Relaxed surfaces of MnFe3O5 (Cmcm)

Miller indices refer to the conventional cell with roughly a = 2.9 Å, b = 9.9 Å, c = 12.6 Å. A slab's termination, or an adsorbate's site, needn't be the most stable one. Unless it was free, the lattice is the bulk crystal's, which may come from another functional.

A (130) slab with OH added as an adsorbate (24 Fe, 1 H, 8 Mn and 41 O atoms, net moment 1 μB), relaxed in r2SCAN+U with the first 20 atoms held:
74
Lattice="6.6768 0 0 0 12.5666 0 0 0 23.0308" pbc="T T F"
O 0.869 3.143 6.004
Mn 2.963 3.156 6.197
O 4.696 1.809 6.487
O 4.69 4.481 6.477
Fe 6.663 1.496 6.635
Fe 6.662 4.788 6.633
O 1.832 0.611 6.906
O 1.832 5.679 6.903
Fe 3.975 0.06 6.977
Fe 3.98 6.232 6.979
O 6.11 6.746 6.996
O 6.11 12.105 6.994
Fe 1.138 7.59 7.472
Fe 1.14 11.26 7.471
O 3.212 7.987 7.589
O 3.206 10.869 7.584
O 0.326 9.426 7.763
Mn 4.872 9.435 7.899
O 2.741 3.144 8.26
Mn 4.823 3.142 8.278
O 6.675 1.803 8.626
O 6.662 4.481 8.604
Fe 1.99 1.404 8.73
Fe 1.98 4.875 8.73
O 3.803 0.614 9.102
O 3.795 5.692 9.118
Fe 5.897 6.316 9.091
Fe 5.898 12.554 9.126
O 1.283 6.886 9.345
O 1.281 11.931 9.315
Fe 3.165 7.706 9.579
Fe 3.154 11.154 9.591
O 5.127 8.069 9.734
O 5.16 10.779 9.717
Mn 0.288 9.481 10.047
O 2.371 9.418 10.122
O 4.735 3.147 10.412
Mn 0.143 3.121 10.487
O 1.927 1.788 10.793
O 1.888 4.531 10.767
Fe 3.928 1.412 10.96
Fe 3.966 4.87 10.952
O 5.839 5.706 11.148
O 5.799 0.617 11.217
Fe 1.185 0.008 11.406
Fe 1.093 6.256 11.395
O 3.286 11.968 11.42
O 3.219 6.878 11.476
Fe 5.216 7.736 11.782
O 0.457 8.078 11.803
Fe 5.088 11.156 11.797
O 0.404 10.752 11.888
O 4.338 9.411 12.245
Mn 2.223 9.32 12.286
Mn 2.187 3.149 12.657
O 0.095 3.083 12.772
O 3.755 4.579 12.911
O 3.881 1.688 12.953
Fe 5.941 1.28 13.071
Fe 5.937 4.886 13.149
O 1.206 5.886 13.305
Fe 3.162 6.398 13.442
O 0.968 0.425 13.535
O 5.197 6.832 13.563
O 5.237 11.923 13.625
Fe 3.099 12.496 13.552
Fe 0.431 11.038 13.881
O 2.493 8.077 14.023
O 2.394 10.733 14.03
Fe 0.423 7.648 14.282
Mn 4.167 9.484 14.321
O 6.228 9.416 14.508
O 0.437 6.857 15.945
H 0.164 7.413 16.679

A (130) slab with OH added as an adsorbate (24 Fe, 1 H, 8 Mn and 41 O atoms, net moment 3 μB), relaxed in r2SCAN+U with the first 20 atoms held:
74
Lattice="6.6768 0 0 0 12.5666 0 0 0 23.0308" pbc="T T F"
O 0.869 3.143 6.004
Mn 2.963 3.156 6.197
O 4.696 1.809 6.487
O 4.69 4.481 6.477
Fe 6.663 1.496 6.635
Fe 6.662 4.788 6.633
O 1.832 0.611 6.906
O 1.832 5.679 6.903
Fe 3.975 0.06 6.977
Fe 3.98 6.232 6.979
O 6.11 6.746 6.996
O 6.11 12.105 6.994
Fe 1.138 7.59 7.472
Fe 1.14 11.26 7.471
O 3.212 7.987 7.589
O 3.206 10.869 7.584
O 0.326 9.426 7.763
Mn 4.872 9.435 7.899
O 2.741 3.144 8.26
Mn 4.823 3.142 8.278
O 6.672 1.804 8.626
O 6.669 4.482 8.621
Fe 1.988 1.404 8.728
Fe 1.986 4.882 8.726
O 3.798 0.61 9.099
O 3.8 5.678 9.1
Fe 5.897 6.301 9.133
Fe 5.891 12.553 9.125
O 1.287 6.903 9.315
O 1.277 11.938 9.312
Fe 3.159 7.693 9.596
Fe 3.137 11.143 9.595
O 5.171 8.073 9.747
O 5.143 10.78 9.722
Mn 0.248 9.467 10.038
O 2.331 9.411 10.129
O 4.728 3.142 10.413
Mn 0.143 3.143 10.463
O 1.921 1.783 10.801
O 1.918 4.494 10.797
Fe 3.935 1.407 10.943
Fe 3.919 4.881 10.947
O 5.795 0.612 11.221
O 5.785 5.636 11.221
Fe 1.177 0.003 11.403
Fe 1.166 6.27 11.39
O 3.292 6.882 11.435
O 3.281 11.97 11.42
Fe 5.119 7.708 11.823
Fe 5.082 11.144 11.8
O 0.401 10.738 11.871
O 0.39 8.025 12.011
Mn 2.199 9.287 12.275
O 4.29 9.42 12.252
Mn 2.213 3.104 12.627
O 0.08 3.137 12.783
O 3.876 1.688 12.953
O 3.866 4.591 12.967
Fe 5.944 1.279 13.064
Fe 5.909 4.939 13.052
O 0.971 0.434 13.515
O 0.935 5.853 13.478
Fe 3.101 12.495 13.55
Fe 3.051 6.322 13.58
O 5.253 11.911 13.636
O 5.277 6.892 13.652
Fe 0.44 11.014 13.872
Fe 0.363 7.638 14.027
O 2.293 8.068 13.952
O 2.402 10.747 14.059
Mn 4.124 9.512 14.302
O 6.229 9.387 14.404
O 0.41 7.218 15.762
H 6.165 7.121 16.031

A (130) slab with OH added as an adsorbate (24 Fe, 1 H, 8 Mn and 41 O atoms, net moment 1 μB), relaxed in r2SCAN+U with the first 20 atoms held:
74
Lattice="6.6768 0 0 0 12.5666 0 0 0 23.0308" pbc="T T F"
O 0.869 3.143 6.004
Mn 2.963 3.156 6.197
O 4.696 1.809 6.487
O 4.69 4.481 6.477
Fe 6.663 1.496 6.635
Fe 6.662 4.788 6.633
O 1.832 0.611 6.906
O 1.832 5.679 6.903
Fe 3.975 0.06 6.977
Fe 3.98 6.232 6.979
O 6.11 6.746 6.996
O 6.11 12.105 6.994
Fe 1.138 7.59 7.472
Fe 1.14 11.26 7.471
O 3.212 7.987 7.589
O 3.206 10.869 7.584
O 0.326 9.426 7.763
Mn 4.872 9.435 7.899
O 2.741 3.144 8.26
Mn 4.823 3.142 8.278
O 6.673 1.802 8.625
O 6.663 4.48 8.616
Fe 1.988 1.403 8.727
Fe 1.98 4.881 8.73
O 3.795 0.611 9.102
O 3.791 5.69 9.121
Fe 5.897 6.302 9.123
Fe 5.891 12.555 9.129
O 1.29 6.897 9.31
O 1.275 11.93 9.314
Fe 3.157 7.696 9.593
Fe 3.144 11.148 9.594
O 5.15 10.779 9.724
O 5.137 8.061 9.752
O 2.363 9.414 10.133
Mn 0.283 9.474 10.052
O 4.73 3.132 10.407
Mn 0.146 3.133 10.464
O 1.91 1.788 10.797
O 1.91 4.506 10.782
Fe 3.934 4.847 10.939
Fe 3.915 1.41 10.955
O 5.785 0.626 11.224
O 5.799 5.637 11.192
Fe 1.168 0.013 11.405
Fe 1.139 6.277 11.391
O 3.273 11.972 11.422
O 3.268 6.886 11.494
Fe 5.216 7.757 11.8
Fe 5.074 11.16 11.801
O 0.442 8.082 11.865
O 0.387 10.763 11.895
Mn 2.198 9.304 12.294
O 4.318 9.42 12.267
Mn 2.187 3.153 12.651
O 0.063 3.148 12.781
O 3.818 4.588 12.938
O 3.855 1.699 12.951
Fe 6.019 4.996 13.043
Fe 5.917 1.3 13.072
O 1.137 5.82 13.435
Fe 3.14 6.38 13.43
O 0.946 0.45 13.535
O 5.199 6.805 13.584
O 5.216 11.943 13.628
Fe 3.078 12.502 13.551
Fe 0.412 11.052 13.886
O 2.477 8.05 14.025
O 2.373 10.738 14.04
Fe 0.427 7.668 14.322
Mn 4.151 9.514 14.336
O 6.201 9.442 14.52
O 0.404 6.976 16.029
H 0.043 7.544 16.714

A (130) slab with OH added as an adsorbate (24 Fe, 1 H, 8 Mn and 41 O atoms, net moment 1 μB), relaxed in r2SCAN+U with the first 20 atoms held:
74
Lattice="6.6768 0 0 0 12.5666 0 0 0 23.0308" pbc="T T F"
O 0.869 3.143 6.004
Mn 2.963 3.156 6.197
O 4.696 1.809 6.487
O 4.69 4.481 6.477
Fe 6.663 1.496 6.635
Fe 6.662 4.788 6.633
O 1.832 0.611 6.906
O 1.832 5.679 6.903
Fe 3.975 0.06 6.977
Fe 3.98 6.232 6.979
O 6.11 6.746 6.996
O 6.11 12.105 6.994
Fe 1.138 7.59 7.472
Fe 1.14 11.26 7.471
O 3.212 7.987 7.589
O 3.206 10.869 7.584
O 0.326 9.426 7.763
Mn 4.872 9.435 7.899
O 2.741 3.144 8.26
Mn 4.823 3.142 8.278
O 6.667 1.804 8.624
O 6.669 4.48 8.615
Fe 1.983 1.403 8.731
Fe 1.988 4.876 8.725
O 3.795 0.616 9.102
O 3.812 5.676 9.099
Fe 5.901 6.305 9.12
Fe 5.889 12.553 9.131
O 1.29 6.873 9.338
O 1.275 11.942 9.314
Fe 3.18 7.727 9.575
Fe 3.144 11.154 9.594
O 5.138 8.057 9.738
O 5.148 10.779 9.726
O 2.356 9.426 10.119
Mn 0.26 9.46 10.063
O 4.723 3.15 10.407
Mn 0.136 3.131 10.474
O 1.904 1.796 10.796
O 1.922 4.527 10.789
Fe 3.947 4.88 10.93
Fe 3.913 1.417 10.955
O 5.782 0.634 11.221
O 5.873 5.645 11.195
Fe 1.165 0.011 11.408
Fe 1.215 6.33 11.403
O 3.223 6.878 11.431
O 3.267 11.975 11.422
Fe 5.175 7.725 11.84
O 0.436 8.082 11.752
Fe 5.067 11.156 11.815
O 0.38 10.761 11.906
Mn 2.193 9.318 12.287
O 4.314 9.412 12.27
Mn 2.193 3.174 12.641
O 0.057 3.133 12.779
O 3.838 1.713 12.948
O 3.906 4.595 12.915
Fe 5.917 1.293 13.073
Fe 5.927 4.956 13.071
O 1.069 5.763 13.277
O 0.943 0.45 13.529
Fe 3.15 6.361 13.573
O 5.307 6.847 13.582
O 5.209 11.963 13.623
Fe 3.07 12.511 13.552
Fe 0.4 11.048 13.899
O 2.402 8.088 14.027
O 2.363 10.757 14.049
Fe 0.413 7.677 14.347
Mn 4.092 9.468 14.345
O 6.172 9.443 14.54
O 0.443 6.812 15.979
H 0.194 7.329 16.75

A (130) slab with OH added as an adsorbate (24 Fe, 1 H, 8 Mn and 41 O atoms, net moment 1 μB), relaxed in r2SCAN+U with the first 20 atoms held:
74
Lattice="6.6768 0 0 0 12.5666 0 0 0 23.0308" pbc="T T F"
O 0.869 3.143 6.004
Mn 2.963 3.156 6.197
O 4.696 1.809 6.487
O 4.69 4.481 6.477
Fe 6.663 1.496 6.635
Fe 6.662 4.788 6.633
O 1.832 0.611 6.906
O 1.832 5.679 6.903
Fe 3.975 0.06 6.977
Fe 3.98 6.232 6.979
O 6.11 6.746 6.996
O 6.11 12.105 6.994
Fe 1.138 7.59 7.472
Fe 1.14 11.26 7.471
O 3.212 7.987 7.589
O 3.206 10.869 7.584
O 0.326 9.426 7.763
Mn 4.872 9.435 7.899
O 2.741 3.144 8.26
Mn 4.823 3.142 8.278
O 6.675 1.803 8.626
O 6.663 4.481 8.604
Fe 1.99 1.404 8.73
Fe 1.98 4.874 8.73
O 3.802 0.614 9.102
O 3.795 5.691 9.119
Fe 5.895 6.316 9.091
Fe 5.898 12.555 9.126
O 1.282 6.887 9.345
O 1.281 11.931 9.315
Fe 3.165 7.707 9.578
Fe 3.154 11.154 9.59
O 5.126 8.069 9.734
O 5.159 10.78 9.718
Mn 0.287 9.481 10.048
O 2.371 9.418 10.121
O 4.734 3.146 10.412
Mn 0.143 3.12 10.486
O 1.926 1.788 10.794
O 1.888 4.532 10.767
Fe 3.927 1.413 10.96
Fe 3.967 4.87 10.952
O 5.839 5.705 11.147
O 5.798 0.617 11.217
Fe 1.184 0.008 11.406
Fe 1.092 6.257 11.394
O 3.285 11.968 11.421
O 3.216 6.88 11.475
Fe 5.213 7.736 11.783
O 0.456 8.078 11.807
Fe 5.088 11.157 11.799
O 0.404 10.752 11.89
O 4.337 9.412 12.247
Mn 2.223 9.321 12.284
Mn 2.186 3.152 12.656
O 0.094 3.084 12.772
O 3.754 4.579 12.91
O 3.883 1.687 12.954
Fe 5.941 1.281 13.071
Fe 5.939 4.889 13.154
O 1.205 5.885 13.304
Fe 3.16 6.399 13.437
O 0.967 0.425 13.537
O 5.192 6.831 13.56
O 5.236 11.921 13.626
Fe 3.098 12.498 13.552
Fe 0.431 11.039 13.883
O 2.489 8.078 14.022
O 2.394 10.735 14.031
Fe 0.425 7.654 14.28
Mn 4.164 9.491 14.322
O 6.223 9.418 14.511
O 0.418 6.846 15.936
H 0.053 7.367 16.657

A (130) slab (24 Fe, 8 Mn and 40 O atoms), relaxed in r2SCAN+U with the first 20 atoms held:
72
Lattice="6.6768 0 0 0 12.5666 0 0 0 23.0308" pbc="T T F"
O 0.869 3.143 6.004
Mn 2.963 3.156 6.197
O 4.696 1.809 6.487
O 4.69 4.481 6.477
Fe 6.663 1.496 6.635
Fe 6.662 4.788 6.633
O 1.832 0.611 6.906
O 1.832 5.679 6.903
Fe 3.975 0.06 6.977
Fe 3.98 6.232 6.979
O 6.11 6.746 6.996
O 6.11 12.105 6.994
Fe 1.138 7.59 7.472
Fe 1.14 11.26 7.471
O 3.212 7.987 7.589
O 3.206 10.869 7.584
O 0.326 9.426 7.763
Mn 4.872 9.435 7.899
O 2.741 3.144 8.26
Mn 4.823 3.142 8.278
O 0.001 1.805 8.626
O 6.664 4.489 8.612
Fe 1.993 1.401 8.73
Fe 1.976 4.87 8.726
O 3.815 0.612 9.1
O 3.793 5.681 9.105
Fe 5.895 6.327 9.093
Fe 5.912 12.547 9.122
O 1.293 11.949 9.312
O 1.264 6.894 9.359
Fe 3.158 7.717 9.569
Fe 3.16 11.16 9.583
O 5.128 8.082 9.72
O 5.167 10.779 9.724
Mn 0.256 9.438 10.07
O 2.351 9.431 10.109
O 4.746 3.157 10.416
Mn 0.148 3.1 10.516
O 1.954 1.782 10.787
O 1.896 4.522 10.788
Fe 3.966 4.883 10.94
Fe 3.954 1.407 10.954
O 5.818 0.613 11.205
O 5.814 5.78 11.17
Fe 1.208 0.009 11.407
Fe 1.142 6.254 11.404
O 3.18 6.882 11.429
O 3.3 11.954 11.424
Fe 5.084 7.654 11.801
Fe 5.109 11.155 11.807
O 0.435 8.093 11.862
O 0.425 10.755 11.897
Mn 2.278 9.436 12.247
O 4.351 9.414 12.243
Mn 2.226 3.108 12.645
O 0.151 3.011 12.759
O 3.894 1.687 12.946
O 3.848 4.579 12.914
Fe 5.986 1.264 13.066
Fe 5.872 4.831 13.161
O 0.997 5.829 13.315
O 1.02 0.412 13.547
Fe 3.145 6.351 13.549
O 5.279 11.952 13.62
Fe 3.145 12.479 13.559
O 5.221 7.036 13.658
Fe 0.412 7.788 13.869
Fe 0.457 11.057 13.896
O 2.43 10.718 14.024
O 2.37 8.056 14.068
Mn 4.162 9.326 14.313
O 6.251 9.437 14.528

A (130) slab with O added as an adsorbate (24 Fe, 8 Mn and 41 O atoms, net moment 2 μB), relaxed in r2SCAN+U with the first 20 atoms held:
73
Lattice="6.6768 0 0 0 12.5666 0 0 0 23.0308" pbc="T T F"
O 0.869 3.143 6.004
Mn 2.963 3.156 6.197
O 4.696 1.809 6.487
O 4.69 4.481 6.477
Fe 6.663 1.496 6.635
Fe 6.662 4.788 6.633
O 1.832 0.611 6.906
O 1.832 5.679 6.903
Fe 3.975 0.06 6.977
Fe 3.98 6.232 6.979
O 6.11 6.746 6.996
O 6.11 12.105 6.994
Fe 1.138 7.59 7.472
Fe 1.14 11.26 7.471
O 3.212 7.987 7.589
O 3.206 10.869 7.584
O 0.326 9.426 7.763
Mn 4.872 9.435 7.899
O 2.741 3.144 8.26
Mn 4.823 3.142 8.278
O 6.665 1.798 8.622
O 6.669 4.481 8.618
Fe 1.98 1.411 8.725
Fe 1.981 4.878 8.73
O 3.78 0.608 9.099
O 3.807 5.69 9.113
Fe 5.918 6.317 9.123
Fe 5.876 12.554 9.129
O 1.301 6.888 9.312
O 1.263 11.9 9.315
Fe 3.179 7.659 9.559
Fe 3.133 11.158 9.609
O 5.116 10.785 9.723
O 5.171 8.079 9.76
Mn 0.23 9.51 10.077
O 2.352 9.391 10.224
O 4.728 3.149 10.399
Mn 0.137 3.11 10.478
O 1.894 1.78 10.775
O 1.935 4.498 10.786
Fe 3.9 1.43 10.946
Fe 3.935 4.867 10.962
O 5.759 0.639 11.215
O 5.79 5.692 11.2
Fe 1.155 6.221 11.418
O 3.274 6.951 11.448
O 3.255 11.993 11.423
Fe 1.152 12.562 11.395
Fe 5.171 7.696 11.837
Fe 5.036 11.194 11.827
O 0.526 8.095 11.926
O 0.317 10.779 11.865
Mn 2.324 8.934 12.145
O 4.202 9.409 12.252
Mn 2.195 3.158 12.662
O 0.069 3.147 12.752
O 3.837 1.73 12.939
O 3.868 4.582 12.928
Fe 5.913 1.3 13.067
Fe 5.981 4.992 13.063
O 0.933 0.465 13.494
O 1.031 5.829 13.472
Fe 3.111 6.326 13.585
O 5.246 6.853 13.574
O 5.194 11.964 13.627
Fe 3.062 12.555 13.568
O 2.429 8.187 13.862
Fe 0.48 11.019 13.854
Fe 0.359 7.706 14.213
O 2.389 10.85 14.181
O 6.162 9.477 14.416
Mn 4.101 9.664 14.351
O 0.428 7.277 15.775

A (130) slab with O added as an adsorbate (24 Fe, 8 Mn and 41 O atoms, net moment 2 μB), relaxed in r2SCAN+U with the first 20 atoms held:
73
Lattice="6.6768 0 0 0 12.5666 0 0 0 23.0308" pbc="T T F"
O 0.869 3.143 6.004
Mn 2.963 3.156 6.197
O 4.696 1.809 6.487
O 4.69 4.481 6.477
Fe 6.663 1.496 6.635
Fe 6.662 4.788 6.633
O 1.832 0.611 6.906
O 1.832 5.679 6.903
Fe 3.975 0.06 6.977
Fe 3.98 6.232 6.979
O 6.11 6.746 6.996
O 6.11 12.105 6.994
Fe 1.138 7.59 7.472
Fe 1.14 11.26 7.471
O 3.212 7.987 7.589
O 3.206 10.869 7.584
O 0.326 9.426 7.763
Mn 4.872 9.435 7.899
O 2.741 3.144 8.26
Mn 4.823 3.142 8.278
O 6.673 1.799 8.625
O 6.663 4.479 8.612
Fe 1.988 1.405 8.729
Fe 1.979 4.879 8.729
O 3.792 0.604 9.099
O 3.793 5.694 9.117
Fe 5.894 6.3 9.123
Fe 5.888 12.554 9.126
O 1.284 6.906 9.323
O 1.272 11.919 9.314
Fe 3.161 7.689 9.596
Fe 3.143 11.141 9.593
O 5.146 10.774 9.716
O 5.155 8.063 9.769
Mn 0.277 9.494 10.044
O 2.355 9.403 10.141
O 4.726 3.127 10.401
Mn 0.144 3.134 10.476
O 1.916 1.783 10.792
O 1.905 4.505 10.767
Fe 3.921 1.401 10.949
Fe 3.927 4.841 10.942
O 5.787 0.617 11.216
O 5.797 5.628 11.185
Fe 1.17 0.006 11.398
Fe 1.134 6.261 11.395
O 3.276 11.963 11.417
O 3.262 6.869 11.485
Fe 5.201 7.743 11.806
Fe 5.076 11.153 11.804
O 0.389 10.749 11.873
O 0.437 8.042 11.999
Mn 2.22 9.308 12.297
O 4.324 9.414 12.257
Mn 2.193 3.115 12.657
O 0.07 3.14 12.767
O 3.863 1.682 12.947
O 3.791 4.555 12.923
Fe 6.028 4.99 13.042
Fe 5.927 1.29 13.065
O 1.134 5.825 13.444
Fe 3.136 6.356 13.44
O 0.961 0.451 13.513
Fe 3.089 12.485 13.546
O 5.167 6.762 13.569
O 5.237 11.941 13.624
Fe 0.418 11.041 13.874
O 2.529 8.056 14.001
O 2.374 10.728 14.021
Fe 0.422 7.69 14.211
Mn 4.146 9.456 14.345
O 6.212 9.429 14.453
O 0.383 7.205 15.755

A (130) slab with O added as an adsorbate (24 Fe, 8 Mn and 41 O atoms), relaxed in r2SCAN+U with the first 20 atoms held:
73
Lattice="6.6768 0 0 0 12.5666 0 0 0 23.0308" pbc="T T F"
O 0.869 3.143 6.004
Mn 2.963 3.156 6.197
O 4.696 1.809 6.487
O 4.69 4.481 6.477
Fe 6.663 1.496 6.635
Fe 6.662 4.788 6.633
O 1.832 0.611 6.906
O 1.832 5.679 6.903
Fe 3.975 0.06 6.977
Fe 3.98 6.232 6.979
O 6.11 6.746 6.996
O 6.11 12.105 6.994
Fe 1.138 7.59 7.472
Fe 1.14 11.26 7.471
O 3.212 7.987 7.589
O 3.206 10.869 7.584
O 0.326 9.426 7.763
Mn 4.872 9.435 7.899
O 2.741 3.144 8.26
Mn 4.823 3.142 8.278
O 6.666 1.803 8.622
O 6.672 4.483 8.611
Fe 1.983 1.402 8.729
Fe 1.992 4.874 8.724
O 3.791 0.612 9.102
O 3.821 5.682 9.094
Fe 5.912 6.308 9.117
Fe 5.885 12.551 9.13
O 1.272 11.937 9.311
O 1.291 6.882 9.351
Fe 3.19 7.722 9.579
Fe 3.137 11.154 9.594
O 5.142 10.772 9.723
O 5.157 8.055 9.757
O 2.353 9.417 10.13
Mn 0.26 9.458 10.075
O 4.726 3.141 10.398
Mn 0.137 3.119 10.469
O 1.9 1.793 10.788
O 1.937 4.518 10.765
Fe 3.958 4.872 10.922
Fe 3.902 1.418 10.959
O 5.772 0.622 11.218
O 5.887 5.631 11.18
Fe 1.16 0.01 11.405
Fe 1.223 6.308 11.401
O 3.238 6.868 11.429
O 3.267 11.971 11.421
Fe 5.067 11.153 11.803
Fe 5.165 7.714 11.852
O 0.437 8.047 11.864
O 0.38 10.753 11.891
Mn 2.221 9.312 12.291
O 4.312 9.407 12.273
Mn 2.179 3.218 12.65
O 0.046 3.11 12.764
O 3.83 1.718 12.944
O 3.92 4.588 12.904
Fe 5.904 1.28 13.072
Fe 5.939 4.938 13.061
O 1.113 5.65 13.228
O 0.933 0.439 13.535
Fe 3.158 6.349 13.578
O 5.336 6.814 13.589
O 5.197 11.945 13.62
Fe 3.057 12.527 13.55
Fe 0.411 11.047 13.893
O 2.367 8.073 13.98
O 2.381 10.755 14.041
Fe 0.429 7.701 14.243
Mn 4.132 9.569 14.356
O 6.176 9.472 14.496
O 0.452 7.075 15.74

A (130) slab with O added as an adsorbate (24 Fe, 8 Mn and 41 O atoms, net moment 2 μB), relaxed in r2SCAN+U with the first 20 atoms held:
73
Lattice="6.6768 0 0 0 12.5666 0 0 0 23.0308" pbc="T T F"
O 0.869 3.143 6.004
Mn 2.963 3.156 6.197
O 4.696 1.809 6.487
O 4.69 4.481 6.477
Fe 6.663 1.496 6.635
Fe 6.662 4.788 6.633
O 1.832 0.611 6.906
O 1.832 5.679 6.903
Fe 3.975 0.06 6.977
Fe 3.98 6.232 6.979
O 6.11 6.746 6.996
O 6.11 12.105 6.994
Fe 1.138 7.59 7.472
Fe 1.14 11.26 7.471
O 3.212 7.987 7.589
O 3.206 10.869 7.584
O 0.326 9.426 7.763
Mn 4.872 9.435 7.899
O 2.741 3.144 8.26
Mn 4.823 3.142 8.278
O 0 1.803 8.626
O 6.663 4.482 8.602
Fe 1.992 1.404 8.731
Fe 1.98 4.873 8.727
O 3.804 0.611 9.099
O 3.794 5.691 9.115
Fe 5.897 6.315 9.088
Fe 5.9 12.554 9.126
O 1.283 11.928 9.313
O 1.275 6.896 9.357
Fe 3.165 7.703 9.579
Fe 3.156 11.151 9.591
O 5.136 8.067 9.741
O 5.161 10.778 9.711
Mn 0.287 9.496 10.049
O 2.366 9.412 10.127
O 4.736 3.142 10.408
Mn 0.143 3.122 10.487
O 1.934 1.785 10.792
O 1.883 4.526 10.761
Fe 3.937 1.405 10.959
Fe 3.961 4.86 10.952
O 5.841 5.696 11.137
O 5.804 0.616 11.213
Fe 1.192 0.007 11.403
Fe 1.094 6.245 11.393
O 3.295 11.964 11.417
O 3.212 6.863 11.465
Fe 5.2 7.725 11.779
Fe 5.096 11.153 11.804
O 0.45 8.055 11.911
O 0.412 10.75 11.869
O 4.346 9.409 12.234
Mn 2.247 9.325 12.287
Mn 2.189 3.115 12.661
O 0.096 3.084 12.77
O 3.736 4.555 12.9
O 3.892 1.676 12.953
Fe 5.952 1.277 13.069
Fe 5.932 4.884 13.153
O 1.189 5.897 13.316
Fe 3.162 6.384 13.44
O 0.983 0.428 13.523
O 5.158 6.799 13.538
O 5.261 11.919 13.626
Fe 3.117 12.484 13.553
Fe 0.448 11.034 13.873
O 2.539 8.081 13.988
O 2.402 10.728 14.016
Fe 0.425 7.671 14.167
Mn 4.177 9.44 14.328
O 6.247 9.408 14.437
O 0.387 7.118 15.691

A (130) slab with O2H added as an adsorbate (24 Fe, 1 H, 8 Mn and 42 O atoms, net moment 1 μB), relaxed in r2SCAN+U with the first 20 atoms held:
75
Lattice="6.6768 0 0 0 12.5666 0 0 0 23.0308" pbc="T T F"
O 0.869 3.143 6.004
Mn 2.963 3.156 6.197
O 4.696 1.809 6.487
O 4.69 4.481 6.477
Fe 6.663 1.496 6.635
Fe 6.662 4.788 6.633
O 1.832 0.611 6.906
O 1.832 5.679 6.903
Fe 3.975 0.06 6.977
Fe 3.98 6.232 6.979
O 6.11 6.746 6.996
O 6.11 12.105 6.994
Fe 1.138 7.59 7.472
Fe 1.14 11.26 7.471
O 3.212 7.987 7.589
O 3.206 10.869 7.584
O 0.326 9.426 7.763
Mn 4.872 9.435 7.899
O 2.741 3.144 8.26
Mn 4.823 3.142 8.278
O 6.675 1.803 8.625
O 6.664 4.482 8.604
Fe 1.99 1.403 8.729
Fe 1.982 4.876 8.73
O 3.803 0.612 9.101
O 3.798 5.694 9.117
Fe 5.901 6.32 9.09
Fe 5.899 12.553 9.126
O 1.284 6.89 9.35
O 1.282 11.931 9.314
Fe 3.165 7.705 9.58
Fe 3.155 11.154 9.59
O 5.131 8.072 9.74
O 5.16 10.78 9.719
O 2.37 9.417 10.123
Mn 0.285 9.478 10.052
O 4.738 3.146 10.409
Mn 0.147 3.121 10.484
O 1.928 1.788 10.79
O 1.892 4.533 10.766
Fe 3.971 4.867 10.949
Fe 3.93 1.412 10.956
O 5.845 5.706 11.142
O 5.798 0.62 11.213
Fe 1.185 0.009 11.403
Fe 1.093 6.252 11.405
O 3.285 11.965 11.421
O 3.224 6.878 11.475
Fe 5.211 7.734 11.789
O 0.456 8.074 11.835
Fe 5.087 11.158 11.802
O 0.402 10.753 11.89
Mn 2.232 9.336 12.28
O 4.341 9.412 12.255
Mn 2.191 3.141 12.657
O 0.096 3.086 12.766
O 3.876 1.692 12.948
O 3.763 4.573 12.905
Fe 5.942 1.284 13.067
Fe 5.943 4.889 13.145
O 1.218 5.871 13.31
Fe 3.169 6.389 13.434
O 0.973 0.433 13.533
O 5.197 6.822 13.563
O 5.237 11.944 13.62
Fe 3.098 12.498 13.551
Fe 0.427 11.051 13.883
O 2.495 8.069 14.018
O 2.392 10.733 14.029
Fe 0.455 7.697 14.254
Mn 4.153 9.475 14.338
O 6.209 9.453 14.53
O 0.195 6.892 15.943
O 0.964 7.904 16.642
H 0.277 8.56 16.834

A (130) slab with O2H added as an adsorbate (24 Fe, 1 H, 8 Mn and 42 O atoms, net moment 1 μB), relaxed in r2SCAN+U with the first 20 atoms held:
75
Lattice="6.6768 0 0 0 12.5666 0 0 0 23.0308" pbc="T T F"
O 0.869 3.143 6.004
Mn 2.963 3.156 6.197
O 4.696 1.809 6.487
O 4.69 4.481 6.477
Fe 6.663 1.496 6.635
Fe 6.662 4.788 6.633
O 1.832 0.611 6.906
O 1.832 5.679 6.903
Fe 3.975 0.06 6.977
Fe 3.98 6.232 6.979
O 6.11 6.746 6.996
O 6.11 12.105 6.994
Fe 1.138 7.59 7.472
Fe 1.14 11.26 7.471
O 3.212 7.987 7.589
O 3.206 10.869 7.584
O 0.326 9.426 7.763
Mn 4.872 9.435 7.899
O 2.741 3.144 8.26
Mn 4.823 3.142 8.278
O 6.662 1.798 8.624
O 6.669 4.479 8.622
Fe 1.978 1.41 8.725
Fe 1.982 4.879 8.73
O 3.78 0.612 9.104
O 3.808 5.687 9.116
Fe 5.916 6.313 9.13
Fe 5.875 12.554 9.129
O 1.307 6.883 9.304
O 1.261 11.906 9.316
Fe 3.188 7.654 9.555
Fe 3.13 11.166 9.606
O 5.115 10.786 9.726
O 5.175 8.076 9.759
Mn 0.227 9.483 10.091
O 2.36 9.393 10.205
O 4.722 3.156 10.406
Mn 0.135 3.104 10.473
O 1.885 1.779 10.778
O 1.94 4.49 10.784
Fe 3.885 1.442 10.952
Fe 3.921 4.879 10.976
O 5.743 0.628 11.224
O 5.776 5.698 11.219
Fe 1.166 6.223 11.404
O 3.245 11.993 11.429
Fe 1.145 12.56 11.403
O 3.284 6.959 11.453
Fe 5.037 11.197 11.809
Fe 5.161 7.672 11.861
O 0.528 8.106 11.871
O 0.315 10.774 11.883
Mn 2.337 8.919 12.105
O 4.213 9.409 12.252
O 0.051 3.128 12.747
Mn 2.175 3.199 12.677
O 3.83 1.738 12.948
O 3.864 4.604 12.954
Fe 5.892 1.296 13.07
Fe 5.955 4.971 13.065
O 1.019 5.755 13.426
O 0.902 0.453 13.508
Fe 3.04 0.009 13.57
O 5.286 6.869 13.633
O 5.165 11.921 13.637
Fe 3.072 6.305 13.732
O 2.388 8.215 13.818
Fe 0.482 11.006 13.864
Fe 0.397 7.696 14.199
O 2.385 10.877 14.222
Mn 4.142 9.781 14.322
O 6.172 9.458 14.493
O 2.232 6.346 15.819
O 0.968 7.069 15.926
H 2.756 6.822 16.477
